Relaxed structures from a DFT study of interstitial Fe inside the layer in free-standing monolayer 2H-MoSe2

They can include metastable forms and reference structures, such as a clean host or a free molecule. Learned potentials proposed many of the starting structures, and made any amorphous part.

A slab (FeMo36Se72, charge +2, net moment 2 μB), relaxed in r2SCAN+rVV10:
109
Lattice="19.822 0 0 -9.911 17.1663 0 0 0 19" pbc="T T F"
Se -1.651 4.941 7.735
Se -8.108 16.126 7.736
Se 4.807 16.126 7.736
Se 3.327 1.907 7.842
Se 6.62 1.913 7.837
Se 9.901 1.913 7.837
Se 13.194 1.907 7.842
Se 1.664 4.787 7.843
Se 4.966 4.774 7.844
Se 8.26 4.774 7.837
Se 11.555 4.773 7.844
Se 14.856 4.787 7.842
Se 3.315 7.636 7.837
Se 6.613 7.627 7.837
Se 9.907 7.627 7.837
Se 13.205 7.636 7.837
Se -3.32 7.671 7.842
Se 0.018 7.671 7.842
Se -4.951 10.492 7.834
Se -1.651 10.501 7.836
Se 1.649 10.492 7.834
Se 4.956 10.478 7.837
Se 8.26 10.48 7.844
Se 11.564 10.478 7.837
Se -6.579 13.316 7.843
Se -3.294 13.346 7.836
Se -0.008 13.346 7.836
Se 3.277 13.316 7.843
Se 6.597 13.332 7.843
Se 9.923 13.332 7.842
Se -4.91 16.207 7.843
Se -1.651 16.208 7.834
Se 1.608 16.206 7.843
Se 0.005 1.909 7.889
Se 16.515 1.909 7.889
Se 8.26 16.208 7.89
Mo 6.632 0.006 9.5
Mo 9.888 0.006 9.5
Fe 18.171 0.953 9.5
Mo 1.696 2.885 9.5
Mo 4.97 2.859 9.5
Mo 8.26 2.87 9.5
Mo 11.55 2.859 9.5
Mo 14.824 2.886 9.5
Mo -1.651 3.256 9.5
Mo 3.31 5.735 9.5
Mo 6.614 5.725 9.5
Mo 9.906 5.725 9.5
Mo 13.211 5.735 9.5
Mo -3.3 5.759 9.5
Mo -0.002 5.76 9.5
Mo -1.651 8.605 9.5
Mo 1.67 8.6 9.5
Mo 4.964 8.578 9.5
Mo 8.26 8.576 9.5
Mo 11.556 8.578 9.5
Mo 14.85 8.6 9.5
Mo -3.302 11.445 9.5
Mo 0 11.445 9.5
Mo 3.298 11.421 9.5
Mo 6.6 11.433 9.5
Mo 9.92 11.433 9.5
Mo 13.222 11.421 9.5
Mo -8.225 14.289 9.5
Mo -4.936 14.294 9.5
Mo -1.651 14.304 9.5
Mo 1.634 14.294 9.5
Mo 4.923 14.288 9.5
Mo 8.26 14.256 9.5
Mo -9.568 16.968 9.5
Mo 6.266 16.968 9.5
Mo -6.575 17.145 9.5
Mo 3.273 17.145 9.5
Se 0.005 1.909 11.11
Se 16.515 1.91 11.11
Se 8.26 16.208 11.111
Se 3.327 1.907 11.158
Se 6.62 1.913 11.163
Se 9.901 1.913 11.163
Se 13.194 1.907 11.157
Se 1.664 4.787 11.157
Se 4.966 4.774 11.157
Se 8.26 4.774 11.163
Se 11.555 4.773 11.156
Se 14.856 4.787 11.157
Se 3.315 7.636 11.163
Se 6.613 7.627 11.163
Se 9.907 7.627 11.163
Se 13.205 7.636 11.163
Se -3.32 7.671 11.157
Se 0.018 7.671 11.158
Se -4.951 10.492 11.166
Se -1.651 10.5 11.164
Se 1.649 10.492 11.166
Se 4.956 10.478 11.163
Se 8.26 10.48 11.157
Se 11.564 10.478 11.163
Se -6.579 13.316 11.158
Se -3.294 13.346 11.164
Se -0.008 13.346 11.164
Se 3.277 13.316 11.158
Se 6.597 13.332 11.158
Se 9.923 13.332 11.158
Se -4.91 16.207 11.158
Se -1.651 16.208 11.166
Se 1.608 16.207 11.158
Se -1.651 4.941 11.264
Se -8.108 16.126 11.265
Se 4.807 16.126 11.264

A slab (FeMo36Se72, net moment 2 μB), relaxed in r2SCAN+rVV10:
109
Lattice="19.822 0 0 -9.911 17.1663 0 0 0 19" pbc="T T F"
Se 0.079 1.952 7.771
Se 16.44 1.954 7.773
Se -1.652 4.979 7.753
Se -8.076 16.106 7.753
Se 4.776 16.108 7.754
Se 8.262 16.12 7.773
Se 3.348 1.896 7.858
Se 6.624 1.907 7.881
Se 9.895 1.907 7.882
Se 13.172 1.896 7.859
Se 1.665 4.811 7.858
Se 4.965 4.773 7.884
Se 8.26 4.771 7.888
Se 11.555 4.773 7.884
Se 14.854 4.811 7.859
Se 3.312 7.643 7.881
Se 6.611 7.627 7.888
Se 9.909 7.627 7.888
Se 13.207 7.644 7.882
Se -3.318 7.694 7.875
Se 0.015 7.693 7.875
Se -4.946 10.495 7.882
Se -1.651 10.51 7.884
Se 1.644 10.495 7.882
Se 4.948 10.476 7.882
Se 8.26 10.48 7.884
Se 11.572 10.476 7.882
Se -6.558 13.306 7.875
Se -3.286 13.341 7.884
Se -0.016 13.342 7.884
Se 3.257 13.307 7.876
Se 6.577 13.319 7.859
Se 9.943 13.318 7.859
Se -4.892 16.193 7.875
Se -1.651 16.202 7.882
Se 1.591 16.193 7.876
Fe 18.171 0.954 9.044
Mo 6.632 -0.001 9.544
Mo 9.888 -0.001 9.544
Mo 1.697 2.887 9.483
Mo 4.97 2.853 9.532
Mo 8.26 2.864 9.546
Mo 11.549 2.854 9.532
Mo 14.821 2.887 9.485
Mo -1.653 3.214 9.455
Mo 3.305 5.737 9.532
Mo 6.61 5.723 9.545
Mo 9.909 5.723 9.545
Mo 13.214 5.737 9.532
Mo -3.292 5.783 9.515
Mo -0.011 5.782 9.515
Mo -4.966 8.604 9.544
Mo -1.651 8.615 9.541
Mo 1.664 8.604 9.544
Mo 4.959 8.581 9.546
Mo 8.26 8.579 9.545
Mo 11.56 8.581 9.546
Mo -6.594 11.423 9.544
Mo 3.292 11.423 9.544
Mo 6.595 11.435 9.532
Mo 9.925 11.435 9.532
Mo -8.2 14.284 9.515
Mo -4.926 14.288 9.541
Mo 1.625 14.289 9.541
Mo 4.899 14.285 9.516
Mo 8.26 14.252 9.485
Mo -9.604 16.988 9.455
Mo 6.303 16.99 9.458
Mo -6.56 17.125 9.515
Mo 3.259 17.126 9.516
Mo -3.299 11.446 9.55
Mo -0.003 11.446 9.55
Mo -1.651 14.3 9.55
Se -0.018 1.897 11.017
Se 16.535 1.898 11.02
Se 8.26 16.231 11.02
Se 3.299 1.901 11.166
Se 6.61 1.91 11.202
Se 9.909 1.91 11.202
Se 13.22 1.902 11.167
Se 1.645 4.766 11.166
Se 4.95 4.765 11.19
Se 8.259 4.771 11.205
Se 11.568 4.765 11.19
Se 14.874 4.767 11.167
Se -1.652 4.903 11.246
Se 3.308 7.629 11.202
Se 6.61 7.627 11.205
Se 9.909 7.628 11.205
Se 13.212 7.63 11.202
Se -3.313 7.663 11.194
Se 0.01 7.663 11.194
Se -4.951 10.492 11.212
Se -1.651 10.5 11.213
Se 1.649 10.492 11.212
Se 4.957 10.487 11.202
Se 8.26 10.496 11.19
Se 11.562 10.487 11.202
Se -6.582 13.326 11.194
Se -3.294 13.346 11.213
Se -0.008 13.346 11.213
Se 3.28 13.326 11.195
Se 6.605 13.358 11.168
Se 9.915 13.358 11.167
Se -8.141 16.144 11.246
Se 4.839 16.145 11.247
Se -4.921 16.204 11.194
Se -1.651 16.208 11.212
Se 1.619 16.204 11.194

A slab (FeMo36Se72, net moment 4 μB), relaxed in r2SCAN+rVV10:
109
Lattice="19.822 0 0 -9.911 17.1663 0 0 0 19" pbc="T T F"
Se -1.651 4.959 7.736
Se -8.093 16.117 7.736
Se 4.786 16.113 7.742
Se 3.32 1.899 7.844
Se 6.617 1.91 7.838
Se 9.902 1.91 7.839
Se 13.198 1.897 7.848
Se 1.654 4.784 7.844
Se 4.96 4.77 7.846
Se 8.262 4.772 7.84
Se 11.566 4.77 7.846
Se 14.874 4.792 7.847
Se 3.312 7.634 7.838
Se 6.613 7.628 7.84
Se 9.912 7.629 7.84
Se 13.212 7.637 7.839
Se -3.315 7.688 7.837
Se 0.015 7.678 7.842
Se -4.946 10.495 7.833
Se -1.65 10.506 7.833
Se 1.646 10.491 7.833
Se 4.955 10.48 7.839
Se 8.263 10.491 7.846
Se 11.569 10.483 7.839
Se -6.562 13.311 7.837
Se -3.288 13.344 7.833
Se -0.014 13.342 7.834
Se 3.262 13.309 7.84
Se 6.592 13.34 7.848
Se 9.936 13.344 7.848
Se -4.905 16.199 7.842
Se -1.654 16.205 7.833
Se 1.595 16.196 7.839
Se 0.002 1.908 7.902
Se 16.503 1.898 7.898
Se 8.244 16.202 7.899
Mo 6.632 0.001 9.499
Mo 9.882 0 9.499
Fe 18.18 0.958 9.507
Mo 1.698 2.886 9.5
Mo 4.967 2.853 9.499
Mo 8.259 2.866 9.498
Mo 11.55 2.856 9.499
Mo 14.829 2.883 9.5
Mo -1.679 3.27 9.5
Mo 3.304 5.735 9.499
Mo 6.614 5.724 9.498
Mo 9.912 5.723 9.498
Mo 13.219 5.738 9.499
Mo -3.278 5.799 9.499
Mo -0.009 5.776 9.499
Mo -4.964 8.608 9.498
Mo -1.652 8.619 9.498
Mo 1.666 8.602 9.498
Mo 4.961 8.579 9.498
Mo 8.262 8.581 9.498
Mo 11.563 8.582 9.498
Mo -6.589 11.423 9.499
Mo -3.296 11.447 9.498
Mo -0.003 11.445 9.498
Mo 3.29 11.418 9.499
Mo 6.598 11.434 9.499
Mo 9.927 11.438 9.499
Mo -8.18 14.288 9.5
Mo -4.924 14.285 9.499
Mo -1.652 14.3 9.499
Mo 1.619 14.285 9.499
Mo 4.889 14.281 9.499
Mo 8.26 14.26 9.5
Mo -9.568 16.938 9.501
Mo 6.258 16.965 9.501
Mo -6.564 17.129 9.5
Mo 3.25 17.117 9.499
Se 0.004 1.91 11.102
Se 16.501 1.899 11.104
Se 8.243 16.201 11.105
Se 3.321 1.9 11.154
Se 6.617 1.91 11.159
Se 9.902 1.91 11.158
Se 13.197 1.897 11.15
Se 1.655 4.785 11.154
Se 4.96 4.77 11.151
Se 8.262 4.772 11.157
Se 11.566 4.77 11.151
Se 14.874 4.793 11.151
Se 3.312 7.635 11.159
Se 6.613 7.628 11.157
Se 9.912 7.628 11.156
Se 13.212 7.637 11.158
Se -3.315 7.689 11.16
Se 0.015 7.679 11.155
Se -4.946 10.495 11.164
Se -1.65 10.506 11.164
Se 1.646 10.491 11.164
Se 4.955 10.479 11.158
Se 8.263 10.49 11.152
Se 11.569 10.483 11.158
Se -6.561 13.311 11.161
Se -3.288 13.344 11.164
Se -0.014 13.342 11.164
Se 3.262 13.308 11.158
Se 6.591 13.34 11.151
Se 9.936 13.343 11.151
Se -4.904 16.199 11.156
Se -1.654 16.205 11.164
Se 1.594 16.196 11.158
Se -1.651 4.96 11.263
Se -8.092 16.116 11.264
Se 4.784 16.112 11.258

A slab (FeMo36Se72, net moment 2 μB), relaxed in r2SCAN+rVV10:
109
Lattice="19.822 0 0 -9.911 17.1663 0 0 0 19" pbc="T T F"
Se 6.614 7.627 7.649
Se 6.608 1.899 7.682
Se 9.923 1.902 7.685
Se 1.636 4.755 7.745
Se 4.953 4.758 7.675
Se 8.27 4.762 7.66
Se 11.584 4.757 7.692
Se -3.302 7.619 7.717
Se -0.007 7.619 7.708
Se 3.299 7.63 7.661
Se 9.923 7.626 7.661
Se 13.226 7.622 7.687
Se -4.956 10.495 7.689
Se -1.658 10.491 7.684
Se 1.645 10.494 7.67
Se 4.954 10.496 7.661
Se 8.269 10.499 7.677
Se 11.571 10.496 7.685
Se -6.621 13.366 7.731
Se -3.313 13.357 7.692
Se -0.003 13.356 7.683
Se 3.308 13.363 7.706
Se 6.613 13.374 7.747
Se -4.974 16.217 7.729
Se -1.656 16.211 7.687
Se 1.662 16.217 7.716
Se 3.286 1.893 7.751
Se 13.243 1.896 7.762
Se 14.892 4.749 7.764
Se -1.652 4.763 7.783
Se 9.915 13.375 7.754
Se -8.264 16.215 7.791
Se 4.96 16.216 7.783
Se -0.033 1.887 7.99
Se 16.556 1.884 7.97
Se 8.264 16.25 7.992
Mo 8.264 2.862 9.329
Mo 3.324 5.747 9.34
Mo 6.617 5.723 9.312
Mo 9.914 5.721 9.323
Mo 1.66 8.594 9.333
Mo 4.96 8.581 9.309
Mo 8.264 8.575 9.313
Mo 11.565 8.579 9.331
Mo -3.302 11.448 9.346
Mo -0.004 11.446 9.335
Mo 3.298 11.432 9.332
Mo 6.597 11.415 9.341
Mo -1.654 14.303 9.345
Mo 6.618 0 9.354
Mo 4.98 2.862 9.354
Mo 11.548 2.86 9.366
Mo 13.209 5.736 9.366
Mo -3.295 5.755 9.421
Mo -0.002 5.754 9.412
Mo -4.959 8.595 9.352
Mo -1.652 8.602 9.358
Mo -6.602 11.436 9.356
Mo 9.923 11.424 9.358
Mo -8.243 14.292 9.432
Mo -4.945 14.3 9.373
Mo 1.636 14.296 9.357
Mo 4.925 14.291 9.411
Mo 3.28 17.144 9.42
Mo -6.588 17.159 9.429
Mo -0.012 17.165 9.35
Mo 1.727 2.905 9.451
Mo 14.82 2.886 9.462
Mo 8.262 14.219 9.455
Mo -1.661 3.03 9.611
Mo -9.806 17.11 9.626
Mo 6.462 17.085 9.611
Fe 18.28 0.887 11.01
Se 6.636 1.915 11.003
Se 9.887 1.909 11.005
Se 4.986 4.789 10.988
Se 8.261 4.776 10.976
Se 11.541 4.781 11.005
Se 1.717 4.865 11.05
Se 6.613 7.627 10.966
Se 9.906 7.625 10.978
Se 13.202 7.649 11.007
Se -3.313 7.691 11.033
Se 0.019 7.691 11.022
Se 3.325 7.655 10.985
Se -4.949 10.495 11.01
Se -1.648 10.509 11.005
Se 1.649 10.492 10.991
Se 4.944 10.46 10.985
Se 8.256 10.454 10.99
Se 11.572 10.462 11.005
Se 6.554 13.248 11.05
Se -6.569 13.313 11.042
Se -3.288 13.344 11.014
Se -0.014 13.34 11.005
Se 3.259 13.304 11.021
Se -4.903 16.201 11.04
Se -1.652 16.206 11.008
Se 1.595 16.191 11.031
Se 3.398 1.923 11.067
Se 13.134 1.907 11.07
Se 14.827 4.837 11.07
Se 9.945 13.263 11.072
Se -1.65 4.943 11.17
Se -8.136 16.143 11.169
Se 4.805 16.123 11.168
Se 16.326 2.018 11.275
Se 0.247 2.174 11.339
Se 8.131 15.863 11.351

A slab (FeMo36Se72, net moment 4 μB), relaxed in r2SCAN+rVV10:
109
Lattice="19.822 0 0 -9.911 17.1663 0 0 0 19" pbc="T T F"
Se 6.601 1.899 7.679
Se 9.917 1.901 7.681
Se 4.941 4.76 7.685
Se 8.26 4.765 7.66
Se 11.578 4.763 7.688
Se -3.298 7.619 7.733
Se -0.007 7.615 7.732
Se 3.292 7.627 7.682
Se 6.605 7.63 7.661
Se 9.915 7.63 7.664
Se 13.226 7.629 7.688
Se -4.949 10.493 7.695
Se -1.651 10.487 7.699
Se 1.648 10.492 7.691
Se 4.953 10.496 7.683
Se 8.262 10.503 7.689
Se 11.569 10.497 7.689
Se -6.613 13.36 7.73
Se -3.306 13.353 7.698
Se 0.005 13.354 7.696
Se 3.315 13.362 7.726
Se -4.974 16.214 7.73
Se -1.651 16.208 7.689
Se 1.67 16.216 7.726
Se 3.272 1.893 7.756
Se 13.242 1.899 7.758
Se -1.655 4.772 7.785
Se 1.623 4.751 7.758
Se 14.892 4.759 7.763
Se 6.611 13.372 7.759
Se 9.917 13.371 7.762
Se -8.264 16.208 7.788
Se 4.968 16.217 7.795
Se -0.063 1.868 8.009
Se 16.556 1.876 7.992
Se 8.253 16.242 7.98
Mo 8.258 2.862 9.326
Mo 6.611 5.722 9.319
Mo 9.907 5.722 9.322
Mo 4.956 8.578 9.328
Mo 8.259 8.577 9.323
Mo 11.563 8.58 9.333
Mo 6.619 0.001 9.352
Mo 9.9 0.001 9.352
Mo 4.975 2.859 9.356
Mo 11.54 2.863 9.359
Mo -0.007 5.745 9.435
Mo 3.311 5.739 9.358
Mo 13.205 5.741 9.364
Mo -3.295 5.754 9.438
Mo -4.959 8.596 9.36
Mo -1.652 8.601 9.377
Mo 1.659 8.593 9.355
Mo -6.597 11.433 9.359
Mo -3.299 11.447 9.355
Mo -0.001 11.446 9.352
Mo 3.298 11.433 9.354
Mo 6.598 11.42 9.361
Mo 9.923 11.421 9.364
Mo -8.226 14.293 9.435
Mo -4.941 14.296 9.374
Mo -1.65 14.304 9.351
Mo 1.641 14.298 9.37
Mo 4.932 14.295 9.429
Mo -6.594 17.151 9.431
Mo 3.288 17.152 9.428
Mo 1.714 2.897 9.458
Mo 14.803 2.901 9.462
Mo 8.262 14.224 9.462
Mo -1.676 3.051 9.607
Mo -9.779 17.042 9.612
Mo 6.486 17.077 9.624
Fe 18.172 0.957 11.04
Se 6.633 1.913 11.003
Se 9.882 1.913 11.002
Se 4.982 4.782 10.996
Se 8.257 4.773 10.977
Se 11.534 4.783 11.001
Se 3.322 7.648 11.005
Se 6.612 7.622 10.978
Se 9.904 7.623 10.98
Se -3.318 7.691 11.047
Se 0.017 7.686 11.042
Se 13.197 7.65 11.009
Se -4.948 10.495 11.017
Se -1.649 10.51 11.021
Se 1.649 10.493 11.012
Se 4.946 10.46 11.004
Se 8.259 10.454 11.002
Se 11.574 10.462 11.009
Se -6.561 13.308 11.046
Se -3.286 13.345 11.02
Se -0.012 13.345 11.017
Se 3.263 13.31 11.039
Se -4.9 16.2 11.039
Se -1.651 16.21 11.01
Se 1.598 16.199 11.037
Se 3.397 1.916 11.067
Se 13.118 1.917 11.068
Se 1.706 4.843 11.069
Se 14.814 4.848 11.074
Se 6.566 13.259 11.069
Se 9.956 13.261 11.073
Se -1.652 4.942 11.202
Se -8.114 16.126 11.193
Se 4.815 16.129 11.178
Se 16.233 2.044 11.34
Se 0.272 2.057 11.331
Se 8.243 15.895 11.337

A slab (FeMo36Se72, charge +1, net moment 3 μB), relaxed in r2SCAN+rVV10:
109
Lattice="19.822 0 0 -9.911 17.1663 0 0 0 19" pbc="T T F"
Se -1.651 4.948 7.746
Se -8.102 16.122 7.746
Se 4.801 16.122 7.746
Se 3.325 1.903 7.844
Se 6.619 1.911 7.839
Se 9.902 1.911 7.839
Se 13.196 1.903 7.844
Se 1.659 4.788 7.844
Se 4.962 4.771 7.845
Se 8.26 4.772 7.84
Se 11.558 4.771 7.845
Se 14.861 4.788 7.844
Se 3.313 7.636 7.839
Se 6.612 7.627 7.84
Se 9.908 7.627 7.84
Se 13.207 7.636 7.839
Se -3.318 7.677 7.841
Se 0.016 7.677 7.841
Se -4.95 10.493 7.835
Se -1.651 10.503 7.836
Se 1.648 10.493 7.835
Se 4.955 10.479 7.839
Se 8.26 10.484 7.845
Se 11.565 10.479 7.839
Se -6.573 13.314 7.841
Se -3.291 13.345 7.836
Se -0.01 13.345 7.836
Se 3.271 13.314 7.841
Se 6.595 13.336 7.844
Se 9.926 13.336 7.844
Se -4.905 16.202 7.841
Se -1.651 16.207 7.835
Se 1.604 16.202 7.841
Se 0.014 1.915 7.888
Se 16.507 1.915 7.888
Se 8.261 16.197 7.888
Mo 6.633 0.002 9.5
Mo 9.888 0.002 9.5
Fe 18.172 0.953 9.499
Mo 1.697 2.886 9.5
Mo 4.97 2.856 9.5
Mo 8.26 2.868 9.5
Mo 11.551 2.856 9.5
Mo 14.823 2.886 9.5
Mo -1.651 3.242 9.5
Mo 3.307 5.736 9.5
Mo 6.612 5.724 9.5
Mo 9.908 5.724 9.5
Mo 13.213 5.736 9.5
Mo -3.298 5.776 9.5
Mo -0.004 5.776 9.5
Mo -1.651 8.611 9.5
Mo 1.667 8.603 9.5
Mo 4.962 8.58 9.5
Mo 8.26 8.578 9.5
Mo 11.558 8.58 9.5
Mo 14.853 8.603 9.5
Mo -3.3 11.445 9.5
Mo -0.001 11.445 9.5
Mo 3.295 11.422 9.5
Mo 6.598 11.435 9.5
Mo 9.922 11.435 9.5
Mo 13.226 11.422 9.5
Mo -8.209 14.283 9.5
Mo -4.93 14.291 9.5
Mo -1.651 14.302 9.5
Mo 1.629 14.291 9.5
Mo 4.907 14.283 9.5
Mo 8.26 14.254 9.5
Mo -9.58 16.976 9.5
Mo 6.279 16.976 9.5
Mo -6.562 17.134 9.5
Mo 3.261 17.135 9.5
Se 0.014 1.915 11.111
Se 16.507 1.914 11.111
Se 8.26 16.198 11.111
Se 3.325 1.903 11.156
Se 6.619 1.911 11.162
Se 9.902 1.911 11.162
Se 13.196 1.903 11.156
Se 1.659 4.788 11.156
Se 4.962 4.771 11.155
Se 8.26 4.772 11.161
Se 11.559 4.771 11.155
Se 14.861 4.787 11.156
Se 3.313 7.636 11.162
Se 6.612 7.627 11.161
Se 9.908 7.627 11.161
Se 13.207 7.636 11.162
Se -3.318 7.677 11.159
Se 0.016 7.677 11.159
Se -4.95 10.493 11.166
Se -1.651 10.503 11.164
Se 1.648 10.493 11.166
Se 4.955 10.48 11.161
Se 8.26 10.484 11.155
Se 11.565 10.479 11.162
Se -6.573 13.314 11.159
Se -3.291 13.345 11.164
Se -0.01 13.345 11.164
Se 3.271 13.314 11.159
Se 6.595 13.336 11.156
Se 9.925 13.336 11.156
Se -4.905 16.202 11.159
Se -1.651 16.207 11.166
Se 1.604 16.202 11.159
Se -1.651 4.948 11.254
Se -8.102 16.122 11.254
Se 4.801 16.123 11.253

A slab (FeMo36Se72, charge +1, net moment 1 μB), relaxed in r2SCAN+rVV10:
109
Lattice="19.822 0 0 -9.911 17.1663 0 0 0 19" pbc="T T F"
Se -1.651 4.95 7.744
Se -8.101 16.122 7.744
Se 4.799 16.122 7.744
Se 3.325 1.903 7.844
Se 6.619 1.911 7.839
Se 9.902 1.911 7.839
Se 13.196 1.903 7.844
Se 1.659 4.788 7.844
Se 4.961 4.771 7.846
Se 8.26 4.773 7.84
Se 11.559 4.771 7.846
Se 14.861 4.788 7.844
Se 3.313 7.636 7.839
Se 6.612 7.627 7.84
Se 9.908 7.627 7.84
Se 13.207 7.636 7.839
Se -3.318 7.678 7.842
Se 0.016 7.678 7.841
Se -4.95 10.493 7.835
Se -1.651 10.504 7.837
Se 1.648 10.493 7.835
Se 4.955 10.48 7.839
Se 8.26 10.485 7.846
Se 11.565 10.48 7.839
Se -6.572 13.314 7.842
Se -3.291 13.345 7.837
Se -0.011 13.345 7.837
Se 3.27 13.314 7.842
Se 6.594 13.337 7.844
Se 9.926 13.337 7.844
Se -4.905 16.202 7.842
Se -1.651 16.207 7.835
Se 1.603 16.202 7.842
Se 0.01 1.912 7.893
Se 16.511 1.912 7.894
Se 8.26 16.203 7.893
Mo 6.633 0.003 9.501
Mo 9.887 0.003 9.501
Fe 18.171 0.953 9.497
Mo 1.697 2.886 9.5
Mo 4.969 2.856 9.501
Mo 8.26 2.868 9.501
Mo 11.551 2.856 9.5
Mo 14.823 2.887 9.5
Mo -1.651 3.247 9.5
Mo 3.307 5.736 9.501
Mo 6.612 5.725 9.501
Mo 9.908 5.725 9.501
Mo 13.214 5.736 9.5
Mo -3.297 5.776 9.5
Mo -0.005 5.776 9.5
Mo -1.651 8.612 9.501
Mo 1.667 8.603 9.501
Mo 4.962 8.58 9.501
Mo 8.26 8.578 9.501
Mo 11.558 8.58 9.501
Mo 14.853 8.603 9.501
Mo -3.3 11.446 9.501
Mo -0.002 11.446 9.501
Mo 3.294 11.422 9.501
Mo 6.597 11.436 9.501
Mo 9.923 11.436 9.501
Mo 13.226 11.421 9.501
Mo -8.209 14.284 9.5
Mo -4.93 14.291 9.501
Mo -1.651 14.302 9.501
Mo 1.628 14.291 9.501
Mo 4.907 14.284 9.5
Mo 8.26 14.254 9.5
Mo -9.575 16.973 9.499
Mo 6.274 16.973 9.5
Mo -6.563 17.134 9.5
Mo 3.261 17.134 9.5
Se 0.008 1.912 11.105
Se 16.511 1.912 11.104
Se 8.26 16.204 11.105
Se 3.324 1.903 11.157
Se 6.618 1.911 11.162
Se 9.902 1.911 11.162
Se 13.196 1.903 11.157
Se 1.658 4.788 11.156
Se 4.961 4.771 11.155
Se 8.26 4.773 11.161
Se 11.559 4.771 11.155
Se 14.862 4.788 11.157
Se 3.313 7.636 11.162
Se 6.612 7.627 11.161
Se 9.908 7.627 11.161
Se 13.207 7.636 11.162
Se -3.318 7.677 11.159
Se 0.016 7.678 11.16
Se -4.95 10.493 11.167
Se -1.651 10.504 11.165
Se 1.648 10.493 11.167
Se 4.955 10.48 11.162
Se 8.26 10.485 11.155
Se 11.565 10.48 11.162
Se -6.572 13.314 11.16
Se -3.291 13.345 11.165
Se -0.01 13.345 11.165
Se 3.27 13.314 11.16
Se 6.594 13.337 11.157
Se 9.926 13.337 11.157
Se -4.905 16.202 11.16
Se -1.651 16.207 11.167
Se 1.603 16.202 11.16
Se -1.651 4.949 11.256
Se -8.102 16.123 11.256
Se 4.8 16.122 11.256

A slab (FeMo36Se72, charge +2, net moment 2 μB), relaxed in HSE06:
109
Lattice="19.6876 0 0 -9.8438 17.05 0 0 0 19" pbc="T T F"
Se -1.64 4.916 7.743
Se -8.047 16.013 7.744
Se 4.766 16.012 7.743
Se 3.31 1.894 7.85
Se 6.576 1.899 7.844
Se 9.831 1.899 7.844
Se 13.098 1.894 7.849
Se 8.204 4.742 7.845
Se 1.655 4.76 7.85
Se 14.752 4.76 7.849
Se -3.298 7.623 7.849
Se 0.018 7.623 7.849
Se 3.293 7.587 7.844
Se 6.568 7.575 7.845
Se 9.839 7.575 7.845
Se 13.114 7.587 7.844
Se -4.917 10.422 7.841
Se -1.64 10.43 7.843
Se 1.637 10.422 7.841
Se 4.92 10.405 7.844
Se 11.487 10.406 7.844
Se -6.532 13.224 7.849
Se 3.251 13.223 7.849
Se 6.549 13.237 7.849
Se 9.858 13.237 7.849
Se -3.271 13.256 7.844
Se -0.01 13.255 7.843
Se -4.874 16.095 7.849
Se -1.64 16.098 7.841
Se 1.593 16.095 7.849
Se 0.018 1.905 7.894
Se 16.391 1.903 7.895
Se 4.933 4.742 7.851
Se 11.475 4.742 7.851
Se 8.204 10.408 7.851
Se 8.203 16.083 7.895
Mo 6.588 0.005 9.501
Mo 9.819 0.005 9.5
Fe 18.048 0.947 9.499
Mo 4.939 2.838 9.501
Mo 11.469 2.838 9.5
Mo 1.695 2.872 9.501
Mo 8.204 2.85 9.501
Mo 14.714 2.872 9.5
Mo -1.639 3.242 9.5
Mo -3.279 5.725 9.5
Mo -0.002 5.726 9.5
Mo 3.287 5.699 9.5
Mo 6.569 5.687 9.501
Mo 9.838 5.687 9.5
Mo 13.12 5.699 9.5
Mo -1.64 8.548 9.5
Mo 1.658 8.544 9.5
Mo 4.93 8.52 9.5
Mo 8.204 8.518 9.5
Mo 11.477 8.521 9.5
Mo 14.749 8.544 9.5
Mo 3.274 11.342 9.5
Mo 13.134 11.343 9.5
Mo -3.279 11.368 9.501
Mo -0.001 11.368 9.5
Mo 6.552 11.354 9.5
Mo 9.855 11.354 9.5
Mo 8.204 14.146 9.5
Mo -8.165 14.189 9.5
Mo -4.901 14.197 9.501
Mo -1.64 14.206 9.501
Mo 1.62 14.196 9.5
Mo 4.884 14.189 9.5
Mo 6.216 16.849 9.5
Mo -9.497 16.851 9.5
Mo -6.526 17.027 9.501
Mo 3.246 17.027 9.5
Se 0.017 1.904 11.106
Se 16.391 1.903 11.104
Se 4.933 4.742 11.15
Se 11.475 4.742 11.149
Se 8.204 10.408 11.15
Se 8.203 16.083 11.105
Se 3.31 1.894 11.151
Se 6.577 1.899 11.157
Se 9.831 1.899 11.157
Se 13.098 1.894 11.15
Se 8.204 4.742 11.156
Se 1.655 4.76 11.151
Se 14.753 4.76 11.15
Se -3.298 7.622 11.151
Se 0.018 7.623 11.152
Se 3.293 7.587 11.157
Se 6.568 7.575 11.156
Se 9.84 7.575 11.156
Se 13.115 7.587 11.157
Se -4.917 10.422 11.16
Se -1.64 10.43 11.157
Se 1.637 10.422 11.16
Se 4.92 10.405 11.157
Se 11.487 10.406 11.157
Se -6.532 13.224 11.152
Se 3.251 13.223 11.152
Se 6.549 13.237 11.151
Se 9.858 13.237 11.151
Se -3.271 13.256 11.158
Se -0.009 13.255 11.158
Se -4.874 16.095 11.152
Se -1.64 16.098 11.16
Se 1.593 16.095 11.152
Se -1.64 4.916 11.257
Se -8.047 16.013 11.257
Se 4.766 16.012 11.256
